Relaxed crystal structures

Pd2SbTe (Fm-3m), relaxed in r2SCAN:
{"group": "Fm-3m", "cell": {"a": 6.835}, "sites": [["Te", "4a", 0, 0, 0], ["Pd", "8c", 0.25, 0.25, 0.25], ["Sb", "4b", 0.5, 0.5, 0.5]]}

Ru2MoSb (I4/mmm), relaxed in r2SCAN:
{"group": "I4/mmm", "cell": {"a": 4.114, "c": 7.357}, "sites": [["Ru", "4d", 0, 0.5, 0.25], ["Mo", "2a", 0, 0, 0], ["Sb", "2b", 0, 0, 0.5]]}

Ru2MoSb (I4/mmm), no spin, relaxed in r2SCAN:
{"group": "I4/mmm", "cell": {"a": 4.095, "c": 7.39}, "sites": [["Ru", "4d", 0, 0.5, 0.25], ["Mo", "2a", 0, 0, 0], ["Sb", "2b", 0, 0, 0.5]]}

Pd2IrSb (Fm-3m), relaxed in r2SCAN:
{"group": "Fm-3m", "cell": {"a": 6.372}, "sites": [["Ir", "4a", 0, 0, 0], ["Pd", "8c", 0.25, 0.25, 0.25], ["Sb", "4b", 0.5, 0.5, 0.5]]}

Pd2IrSb (F-43m), relaxed in r2SCAN:
{"group": "F-43m", "cell": {"a": 6.349}, "sites": [["Pd", "4a", 0, 0, 0], ["Sb", "4b", 0.5, 0.5, 0.5], ["Ir", "4c", 0.25, 0.25, 0.25], ["Pd", "4d", 0.75, 0.75, 0.75]]}

Pd3Sb (Pmma), relaxed in r2SCAN:
{"group": "Pmma", "cell": {"a": 9.273, "b": 5.733, "c": 4.883}, "sites": [["Sb", "2a", 0, 0, 0], ["Pd", "2b", 0, 0.5, 0], ["Pd", "4h", 0, 0.2504, 0.5], ["Sb", "2f", 0.25, 0.5, 0.3674], ["Pd", "2e", 0.25, 0, 0.3496], ["Pd", "4k", 0.25, 0.2498, 0.8519]]}

Pd3Sb (I-4), relaxed in r2SCAN:
{"group": "I-4", "cell": {"a": 10.357, "c": 5.082}, "sites": [["Pd", "8g", 0.0693, 0.1116, 0.2232], ["Pd", "8g", 0.3651, 0.0323, 0.9693], ["Pd", "8g", 0.1735, 0.2197, 0.7749], ["Sb", "8g", 0.2805, 0.0439, 0.4697]]}
